Relaxed structures: P-3m1 CaZn2P2(0001) on Pm-3m CsPbF3(100)

5 cells of CaZn2P2(0001) on 3 of CsPbF3(100), with [1-100] along [011]; the film is strained by +1.8% and −2.1% in the plane and +0.3% along its normal. The learned potential PET-MAD placed the film on the substrate, for up to three pairs of terminations. DFT then relaxed up to 6 Å on each side of the interface, with the rest of the substrate held and the rest of the film rigid, and the same atoms of each slab alone.

The interface (20 Ca, 12 Cs, 36 F, 40 P, 12 Pb and 40 Zn atoms), relaxed in r2SCAN+rVV10:
160
Lattice="4.8015 4.8015 0 -9.603 4.8015 0 0 0 57.6" pbc="T T F"
Pb -2.411 2.399 6.824
Pb 2.391 2.399 6.824
Pb -2.411 7.2 6.824
F -0.001 2.4 7.233
F -7.214 4.804 7.233
F -2.412 4.804 7.233
F 2.389 4.804 7.233
F -4.803 7.201 7.233
F -0.001 7.201 7.233
F -2.404 2.399 9.032
F 2.397 2.399 9.032
F -2.404 7.201 9.032
Cs -4.807 4.801 9.172
Cs -0.005 4.801 9.172
Cs 4.796 4.801 9.172
F -4.801 2.401 11.522
Pb -2.401 2.401 11.522
F 0 2.401 11.522
Pb 2.401 2.401 11.522
F -7.202 4.801 11.522
F -2.401 4.801 11.522
F 2.401 4.801 11.522
F -4.801 7.202 11.522
Pb -2.401 7.202 11.522
Cs 0 0 13.923
F -2.401 2.401 13.923
F 2.401 2.401 13.923
Cs -4.801 4.801 13.923
Cs 0 4.801 13.923
F -2.401 7.202 13.923
F -4.801 2.401 16.323
Pb -2.401 2.401 16.323
F 0 2.401 16.323
Pb 2.401 2.401 16.323
F -7.202 4.801 16.323
F -2.401 4.801 16.323
F 2.401 4.801 16.323
F -4.801 7.202 16.323
Pb -2.401 7.202 16.323
Cs 0 0 18.724
F -2.401 2.401 18.724
F 2.401 2.401 18.724
Cs -4.801 4.801 18.724
Cs 0 4.801 18.724
F -2.401 7.202 18.724
F -2.435 4.911 20.643
F -4.695 2.387 20.726
F 0.11 2.359 20.651
F 2.4 4.91 20.721
F -7.327 4.9 20.88
F -4.702 7.062 20.887
Pb -2.352 2.445 20.998
Pb 2.393 2.411 21.075
Pb -2.384 7.187 21.078
Cs 0.068 4.844 22.904
Cs -0.217 0.185 23.033
Cs -4.606 4.575 23.032
F -2.752 2.012 23.467
F 1.422 2.466 23.495
F -2.308 6.189 23.494
Zn -2.799 1.962 25.547
Zn 1.075 2.796 25.567
Zn -1.967 5.834 25.568
P -1.19 3.571 26.105
Zn -5.792 4.753 26.097
Zn -4.806 8.569 26.092
P -5.072 2.55 26.191
P 2.593 4.491 26.191
P -7.988 5.393 26.294
P -4.169 6.375 26.3
Ca 0.36 5.119 28.011
Ca -0.644 1.339 28.054
Ca -3.421 4.114 28.055
Ca -6.442 7.038 28.165
Ca -2.523 7.92 28.166
P -2.851 1.908 29.877
P 0.979 2.88 29.889
P -5.721 4.787 29.881
P -1.879 5.738 29.889
P -4.773 8.64 29.881
Zn -5.074 2.566 30.586
Zn -1.232 3.527 30.586
Zn 2.609 4.487 30.586
Zn -7.955 5.447 30.586
Zn -4.113 6.407 30.586
Zn -2.855 1.898 32.394
Zn 0.986 2.859 32.394
Zn -5.736 4.779 32.394
Zn -1.895 5.739 32.394
Zn -4.776 8.62 32.394
P -5.084 2.553 33.103
P -1.243 3.513 33.103
P 2.599 4.473 33.103
P -7.965 5.434 33.103
P -4.124 6.394 33.103
Ca -0.603 1.273 34.894
Ca -3.484 4.154 34.894
Ca 0.357 5.114 34.894
Ca -6.365 7.034 34.894
Ca -2.524 7.995 34.894
P -2.846 1.915 36.687
P 0.996 2.875 36.687
P -5.726 4.796 36.687
P -1.885 5.756 36.687
P -4.766 8.637 36.687
Zn -5.074 2.566 37.395
Zn -1.232 3.527 37.395
Zn 2.609 4.487 37.395
Zn -7.955 5.447 37.395
Zn -4.113 6.407 37.395
Zn -2.855 1.898 39.202
Zn 0.986 2.859 39.202
Zn -5.736 4.779 39.202
Zn -1.895 5.739 39.202
Zn -4.776 8.62 39.202
P -5.084 2.553 39.912
P -1.243 3.513 39.912
P 2.599 4.473 39.912
P -7.965 5.434 39.912
P -4.124 6.394 39.912
Ca -0.603 1.273 41.703
Ca -3.484 4.154 41.703
Ca 0.357 5.114 41.703
Ca -6.365 7.034 41.703
Ca -2.524 7.995 41.703
P -2.846 1.915 43.496
P 0.996 2.875 43.496
P -5.726 4.796 43.496
P -1.885 5.756 43.496
P -4.766 8.637 43.496
Zn -5.074 2.566 44.203
Zn -1.232 3.527 44.203
Zn 2.609 4.487 44.203
Zn -7.955 5.447 44.203
Zn -4.113 6.407 44.203
Zn -2.855 1.898 46.011
Zn 0.986 2.859 46.011
Zn -5.736 4.779 46.011
Zn -1.895 5.739 46.011
Zn -4.776 8.62 46.011
P -5.08 2.556 46.711
P -1.239 3.516 46.711
P 2.602 4.476 46.711
P -7.961 5.437 46.711
P -4.12 6.397 46.711
Ca -0.59 1.285 48.484
Ca -3.471 4.165 48.484
Ca 0.37 5.126 48.484
Ca -6.352 7.046 48.484
Ca -2.511 8.007 48.484
P -2.842 1.918 50.4
P 1 2.878 50.4
P -5.723 4.798 50.4
P -1.881 5.759 50.4
P -4.762 8.64 50.4
Zn -5.064 2.576 50.756
Zn -1.223 3.536 50.756
Zn 2.619 4.496 50.756
Zn -7.945 5.456 50.756
Zn -4.103 6.417 50.756

The strained slab of P-3m1 CaZn2P2(0001) alone (20 Ca, 40 P and 40 Zn atoms), relaxed in r2SCAN+rVV10:
100
Lattice="4.8015 4.8015 0 -9.603 4.8015 0 0 0 38.4" pbc="T T F"
Zn -2.837 1.901 6.732
Zn 1.004 2.862 6.732
Zn -5.718 4.782 6.733
Zn -1.877 5.742 6.732
Zn -4.758 8.623 6.733
P -5.062 2.558 7.091
P -1.221 3.518 7.091
P 2.621 4.48 7.09
P -7.944 5.44 7.09
P -4.102 6.399 7.09
Ca -0.589 1.269 8.996
Ca -3.47 4.149 8.996
Ca 0.371 5.11 8.996
Ca -6.351 7.03 8.996
Ca -2.51 7.99 8.996
P -2.821 1.917 10.782
P 1.021 2.878 10.782
P -5.702 4.799 10.782
P -1.86 5.759 10.782
P -4.741 8.64 10.782
Zn -5.046 2.574 11.488
Zn -1.204 3.534 11.488
Zn 2.637 4.495 11.488
Zn -7.926 5.455 11.488
Zn -4.085 6.415 11.488
Zn -2.827 1.906 13.296
Zn 1.014 2.866 13.296
Zn -5.708 4.787 13.296
Zn -1.867 5.747 13.296
Zn -4.748 8.628 13.296
P -5.056 2.561 14.005
P -1.215 3.521 14.005
P 2.627 4.481 14.005
P -7.937 5.442 14.005
P -4.096 6.402 14.005
Ca -0.575 1.28 15.796
Ca -3.456 4.161 15.796
Ca 0.385 5.122 15.796
Ca -6.337 7.042 15.796
Ca -2.496 8.003 15.796
P -2.817 1.923 17.589
P 1.024 2.883 17.589
P -5.698 4.803 17.589
P -1.857 5.764 17.589
P -4.738 8.645 17.589
Zn -5.046 2.574 18.297
Zn -1.204 3.534 18.297
Zn 2.637 4.495 18.297
Zn -7.926 5.455 18.297
Zn -4.085 6.415 18.297
Zn -2.827 1.906 20.104
Zn 1.014 2.866 20.104
Zn -5.708 4.787 20.104
Zn -1.867 5.747 20.104
Zn -4.748 8.628 20.104
P -5.056 2.561 20.814
P -1.215 3.521 20.814
P 2.627 4.481 20.814
P -7.937 5.442 20.814
P -4.096 6.402 20.814
Ca -0.575 1.28 22.605
Ca -3.456 4.161 22.605
Ca 0.385 5.122 22.605
Ca -6.337 7.042 22.605
Ca -2.496 8.003 22.605
P -2.817 1.923 24.398
P 1.024 2.883 24.398
P -5.698 4.803 24.398
P -1.857 5.764 24.398
P -4.738 8.645 24.398
Zn -5.046 2.574 25.105
Zn -1.204 3.534 25.105
Zn 2.637 4.495 25.105
Zn -7.926 5.455 25.105
Zn -4.085 6.415 25.105
Zn -2.827 1.906 26.913
Zn 1.014 2.866 26.913
Zn -5.708 4.787 26.913
Zn -1.867 5.747 26.913
Zn -4.748 8.628 26.913
P -5.052 2.564 27.613
P -1.211 3.524 27.613
P 2.631 4.484 27.613
P -7.933 5.444 27.613
P -4.091 6.405 27.613
Ca -0.562 1.292 29.386
Ca -3.443 4.173 29.386
Ca 0.398 5.134 29.386
Ca -6.324 7.054 29.386
Ca -2.483 8.014 29.386
P -2.813 1.925 31.302
P 1.028 2.886 31.302
P -5.694 4.806 31.302
P -1.853 5.767 31.302
P -4.734 8.648 31.302
Zn -5.036 2.583 31.658
Zn -1.194 3.544 31.658
Zn 2.647 4.504 31.658
Zn -7.917 5.464 31.658
Zn -4.075 6.425 31.658

The interface (20 Ca, 12 Cs, 36 F, 40 P, 12 Pb and 40 Zn atoms), relaxed in r2SCAN+rVV10:
160
Lattice="4.8015 4.8015 0 -9.603 4.8015 0 0 0 57.6" pbc="T T F"
F -2.426 2.401 6.689
F 2.376 2.401 6.689
F -2.426 7.202 6.689
Cs -9.581 4.804 6.853
Cs -4.78 4.804 6.853
Cs 0.022 4.804 6.853
F 0.057 2.371 8.875
F -7.257 4.824 8.88
F -2.455 4.824 8.88
F 2.346 4.824 8.88
F -4.745 7.172 8.875
F 0.057 7.172 8.875
Pb -2.368 2.416 8.988
Pb -7.169 7.218 8.988
Pb -2.368 7.218 8.988
Cs 0 0 11.529
F -2.401 2.401 11.529
F 2.401 2.401 11.529
Cs -4.801 4.801 11.529
Cs 0 4.801 11.529
F -2.401 7.202 11.529
F -4.801 2.401 13.93
Pb -2.401 2.401 13.93
F 0 2.401 13.93
Pb 2.401 2.401 13.93
F -7.202 4.801 13.93
F -2.401 4.801 13.93
F 2.401 4.801 13.93
F -4.801 7.202 13.93
Pb -2.401 7.202 13.93
Cs 0 0 16.33
F -2.401 2.401 16.33
F 2.401 2.401 16.33
Cs -4.801 4.801 16.33
Cs 0 4.801 16.33
F -2.401 7.202 16.33
F -4.801 2.401 18.731
Pb -2.401 2.401 18.731
F 0 2.401 18.731
Pb 2.401 2.401 18.731
F -7.202 4.801 18.731
F -2.401 4.801 18.731
F 2.401 4.801 18.731
F -4.801 7.202 18.731
Pb -2.401 7.202 18.731
Cs 4.721 4.721 20.977
Cs -4.761 4.841 21.077
Cs 0.043 4.838 21.077
F -2.735 2.452 21.153
F 2.636 2.637 21.205
F -2.345 6.864 21.153
F -0.132 2.301 22.618
F -7.3 4.666 22.616
Pb -7.351 7.05 23.413
Pb -2.295 2.42 23.462
Pb -2.378 7.305 23.461
F -4.931 3.236 23.644
F -1.563 4.668 23.644
F 2.373 4.69 23.609
F -4.909 7.17 23.608
Zn -5.159 3.379 25.743
Zn -1.418 4.44 25.742
Zn 2.374 5.132 25.793
Zn -4.467 7.171 25.793
Zn -8.232 6.168 26.112
P -0.837 2.079 26.241
P -7.521 3.961 26.241
P -3.653 5.015 26.376
P 0.217 5.946 26.375
P -6.604 7.797 26.534
Ca -3.033 2.74 28.182
Ca 0.755 3.711 28.225
Ca -5.888 5.552 28.225
Ca -2.057 6.566 28.182
Ca -4.995 9.405 28.258
P -5.275 3.355 30.007
P -1.442 4.324 30.007
P 2.4 5.286 30.006
P -8.161 6.239 29.994
P -4.313 7.198 30.006
Zn -0.781 2.096 30.708
Zn -7.503 4.017 30.708
Zn -3.662 4.977 30.708
Zn 0.179 5.937 30.708
Zn -6.543 7.858 30.708
Zn -5.285 3.349 32.515
Zn -1.444 4.309 32.515
Zn 2.397 5.269 32.515
Zn -8.166 6.23 32.515
Zn -4.325 7.19 32.515
P -0.791 2.083 33.225
P -7.514 4.003 33.225
P -3.672 4.964 33.225
P 0.169 5.924 33.225
P -6.553 7.845 33.225
Ca -3.033 2.723 35.016
Ca 0.808 3.683 35.016
Ca -5.914 5.604 35.016
Ca -2.073 6.564 35.016
Ca -4.954 9.445 35.016
P -5.275 3.365 36.809
P -1.434 4.325 36.809
P 2.407 5.286 36.809
P -8.156 6.246 36.809
P -4.315 7.206 36.809
Zn -0.781 2.096 37.517
Zn -7.503 4.017 37.517
Zn -3.662 4.977 37.517
Zn 0.179 5.937 37.517
Zn -6.543 7.858 37.517
Zn -5.285 3.349 39.324
Zn -1.444 4.309 39.324
Zn 2.397 5.269 39.324
Zn -8.166 6.23 39.324
Zn -4.325 7.19 39.324
P -0.791 2.083 40.034
P -7.514 4.003 40.034
P -3.672 4.964 40.034
P 0.169 5.924 40.034
P -6.553 7.845 40.034
Ca -3.033 2.723 41.824
Ca 0.808 3.683 41.824
Ca -5.914 5.604 41.824
Ca -2.073 6.564 41.824
Ca -4.954 9.445 41.824
P -5.275 3.365 43.617
P -1.434 4.325 43.617
P 2.407 5.286 43.617
P -8.156 6.246 43.617
P -4.315 7.206 43.617
Zn -0.781 2.096 44.325
Zn -7.503 4.017 44.325
Zn -3.662 4.977 44.325
Zn 0.179 5.937 44.325
Zn -6.543 7.858 44.325
Zn -5.285 3.349 46.132
Zn -1.444 4.309 46.132
Zn 2.397 5.269 46.132
Zn -8.166 6.23 46.132
Zn -4.325 7.19 46.132
P -0.787 2.086 46.833
P -7.51 4.006 46.833
P -3.668 4.967 46.833
P 0.173 5.927 46.833
P -6.549 7.847 46.833
Ca -3.02 2.735 48.606
Ca 0.821 3.695 48.606
Ca -5.901 5.616 48.606
Ca -2.06 6.576 48.606
Ca -4.941 9.457 48.606
P -5.271 3.368 50.522
P -1.43 4.328 50.522
P 2.411 5.289 50.522
P -8.152 6.249 50.522
P -4.311 7.209 50.522
Zn -0.771 2.106 50.878
Zn -7.494 4.026 50.878
Zn -3.652 4.986 50.878
Zn 0.189 5.947 50.878
Zn -6.533 7.867 50.878
